Relaxed structures: BaSrHgSb2

In BaSrHgSb2, every Hg atom was replaced by Mg, Cu or Cd. Each began in the structure of BaSrHgSb2, and the atoms and the lattice relaxed within its symmetry.

BaSrHgSb2 (Cmc21), relaxed in r2SCAN+D4:
{"group": "Cmc2_1", "cell": {"a": 4.828, "b": 18.599, "c": 7.807}, "sites": [["Ba", "4a", 0, 0.2021, 0.9847], ["Hg", "4a", 0, 0.4066, 0.8277], ["Sb", "4a", 0, 0.1667, 0.4337], ["Sb", "4a", 0, 0.4361, 0.4498], ["Sr", "4a", 0, 0.021, 0.6689]]}

BaSrHgSb2 (Cmc21), relaxed in HISS:
{"group": "Cmc2_1", "cell": {"a": 4.812, "b": 18.575, "c": 7.896}, "sites": [["Ba", "4a", 0, 0.2023, 0.5124], ["Hg", "4a", 0, 0.4075, 0.6734], ["Sb", "4a", 0, 0.1659, 0.0729], ["Sb", "4a", 0, 0.4373, 0.0462], ["Sr", "4a", 0, 0.0231, 0.8305]]}

BaSrHgSb2 (Cmc21), relaxed in HSE06:
{"group": "Cmc2_1", "cell": {"a": 4.828, "b": 18.608, "c": 7.887}, "sites": [["Ba", "4a", 0, 0.202, 0.9877], ["Hg", "4a", 0, 0.4069, 0.8267], ["Sb", "4a", 0, 0.1665, 0.4294], ["Sb", "4a", 0, 0.4368, 0.4521], ["Sr", "4a", 0, 0.0225, 0.6688]]}

BaSrMgSb2 (Cmc21), relaxed in PBEsol:
{"group": "Cmc2_1", "cell": {"a": 4.827, "b": 18.425, "c": 7.775}, "sites": [["Ba", "4a", 0, 0.2014, 0.9803], ["Mg", "4a", 0, 0.4069, 0.8318], ["Sb", "4a", 0, 0.1665, 0.4224], ["Sb", "4a", 0, 0.4393, 0.4584], ["Sr", "4a", 0, 0.0249, 0.6718]]}

BaSrMgSb2 (Cmc21), relaxed in HISS:
{"group": "Cmc2_1", "cell": {"a": 4.85, "b": 18.605, "c": 7.946}, "sites": [["Ba", "4a", 0, 0.202, 0.9835], ["Mg", "4a", 0, 0.4081, 0.8294], ["Sb", "4a", 0, 0.1645, 0.4172], ["Sb", "4a", 0, 0.4404, 0.4618], ["Sr", "4a", 0, 0.0263, 0.6728]]}

BaSrMgSb2 (Cmc21), relaxed in HSE06:
{"group": "Cmc2_1", "cell": {"a": 4.857, "b": 18.615, "c": 7.939}, "sites": [["Ba", "4a", 0, 0.202, 0.5164], ["Mg", "4a", 0, 0.408, 0.6704], ["Sb", "4a", 0, 0.1648, 0.0819], ["Sb", "4a", 0, 0.4401, 0.0389], ["Sr", "4a", 0, 0.026, 0.8277]]}

BaSrCuSb2 (Cmc21), relaxed in PBEsol:
{"group": "Cmc2_1", "cell": {"a": 4.625, "b": 17.53, "c": 7.817}, "sites": [["Ba", "4a", 0, 0.2142, 0.5172], ["Cu", "4a", 0, 0.4178, 0.6734], ["Sb", "4a", 0, 0.1499, 0.1088], ["Sb", "4a", 0, 0.4382, 0.0234], ["Sr", "4a", 0, 0.0255, 0.8125]]}

BaSrCuSb2 (Cmc21), relaxed in HISS:
{"group": "Cmc2_1", "cell": {"a": 4.734, "b": 17.887, "c": 7.838}, "sites": [["Ba", "4a", 0, 0.212, 0.9772], ["Cu", "4a", 0, 0.4134, 0.8295], ["Sb", "4a", 0, 0.1507, 0.3962], ["Sb", "4a", 0, 0.4381, 0.4746], ["Sr", "4a", 0, 0.0217, 0.6871]]}

BaSrCuSb2 (Cmc21), relaxed in HSE06:
{"group": "Cmc2_1", "cell": {"a": 4.731, "b": 17.87, "c": 7.861}, "sites": [["Ba", "4a", 0, 0.2123, 0.9792], ["Cu", "4a", 0, 0.4142, 0.8287], ["Sb", "4a", 0, 0.1508, 0.3959], ["Sb", "4a", 0, 0.4381, 0.4742], ["Sr", "4a", 0, 0.0222, 0.6867]]}

BaSrCdSb2 (Cmc21), relaxed in PBEsol:
{"group": "Cmc2_1", "cell": {"a": 4.799, "b": 18.364, "c": 7.744}, "sites": [["Ba", "4a", 0, 0.2022, 0.5163], ["Cd", "4a", 0, 0.4076, 0.6696], ["Sb", "4a", 0, 0.1675, 0.0717], ["Sb", "4a", 0, 0.4372, 0.0469], ["Sr", "4a", 0, 0.0232, 0.8309]]}

BaSrCdSb2 (Cmc21), relaxed in HISS:
{"group": "Cmc2_1", "cell": {"a": 4.831, "b": 18.63, "c": 7.911}, "sites": [["Ba", "4a", 0, 0.202, 0.5147], ["Cd", "4a", 0, 0.4079, 0.6713], ["Sb", "4a", 0, 0.1663, 0.0761], ["Sb", "4a", 0, 0.4388, 0.0431], ["Sr", "4a", 0, 0.0252, 0.8302]]}

BaSrCdSb2 (Cmc21), relaxed in HSE06:
{"group": "Cmc2_1", "cell": {"a": 4.844, "b": 18.657, "c": 7.903}, "sites": [["Ba", "4a", 0, 0.2018, 0.9854], ["Cd", "4a", 0, 0.4075, 0.829], ["Sb", "4a", 0, 0.1669, 0.4257], ["Sb", "4a", 0, 0.4384, 0.4555], ["Sr", "4a", 0, 0.0246, 0.6691]]}
